Relaxed structures: InAs0.5625P0.4375/In0.4375Al0.5625As0.75P0.25 on InP(001)

Each layer is strained to the substrate's lattice, and an alloy is one quasirandom cell.

A superlattice of the two layers (Al14As33In34P15), relaxed in r2SCAN:
96
Lattice="8.3226 0 0 0 8.3226 0 0 0 35.427" pbc="T T T"
In 4.17 4.212 0.658
In 8.312 4.188 0.719
In 4.195 8.26 0.73
In 8.283 8.283 0.793
As 2.1 4.175 2.259
As 6.22 4.186 2.268
As 2.098 8.301 2.29
P 6.219 8.281 2.277
In 6.225 2.034 3.75
In 2.093 2.085 3.827
In 6.205 6.274 3.834
In 2.123 6.231 3.88
As 4.187 2.075 5.379
As 8.293 2.074 5.353
P 4.183 6.246 5.373
As 8.307 6.244 5.382
In 8.279 0.005 6.95
In 4.21 4.209 6.893
In 8.273 4.153 6.939
In 4.203 8.274 6.904
As 2.095 4.177 8.439
P 6.225 4.177 8.441
As 2.095 8.308 8.448
P 6.225 8.309 8.45
In 6.197 2.088 9.898
In 6.238 6.237 9.946
In 2.131 2.082 9.99
In 2.081 6.243 10.039
P 4.193 2.087 11.467
As 8.297 2.087 11.464
P 4.189 6.241 11.473
P 8.293 6.242 11.465
In 4.216 0.006 12.939
In 4.175 4.16 12.95
In 8.313 4.211 12.992
In 8.267 8.28 12.983
P 6.228 0 14.494
As 2.095 4.179 14.543
As 2.093 8.316 14.46
As 6.23 4.168 14.561
In 6.251 2.016 16.047
In 6.195 6.313 16.048
In 2.071 2.049 16.057
In 2.13 6.287 16.093
As 4.16 1.993 17.619
P 4.18 6.344 17.6
As 8.306 6.348 17.595
As 0.001 1.988 17.658
In 4.152 4.219 19.031
Al 4.171 8.272 18.979
In 0.016 4.197 19.092
Al 8.311 8.298 19.066
As 2.116 8.215 20.355
As 6.202 8.309 20.424
P 2.106 4.265 20.542
As 6.222 4.167 20.628
Al 2.151 6.241 21.849
Al 6.208 2.03 21.861
In 2.12 2.07 21.858
Al 6.178 6.285 21.883
As 0.008 6.346 23.118
P 4.162 6.25 23.226
As 8.216 1.983 23.257
As 4.276 2.081 23.373
In 8.282 4.213 24.648
Al 4.199 4.256 24.626
Al 4.19 8.238 24.601
Al 8.293 8.276 24.621
As 2.084 8.297 25.883
As 2.186 4.19 26.031
As 6.237 8.184 26.006
As 6.132 4.299 26.154
In 2.105 2.028 27.491
In 6.219 2.037 27.496
In 2.096 6.302 27.57
Al 6.226 6.294 27.59
P 8.216 6.34 28.929
As 0.005 1.994 29.05
P 4.269 6.358 28.965
As 4.158 1.977 29.089
In 4.163 4.244 30.422
In 0.001 4.251 30.424
Al 4.196 8.241 30.409
Al 8.288 8.234 30.376
As 2.076 8.165 31.696
As 6.247 8.285 31.823
P 2.085 4.29 31.884
As 6.241 4.172 32.002
In 2.069 2.057 33.148
Al 6.248 2.03 33.226
Al 2.125 6.234 33.237
Al 6.2 6.268 33.286
P 4.153 6.264 34.549
As 4.243 2.047 34.615
As 8.236 2.048 34.646
As 0.01 6.264 34.558
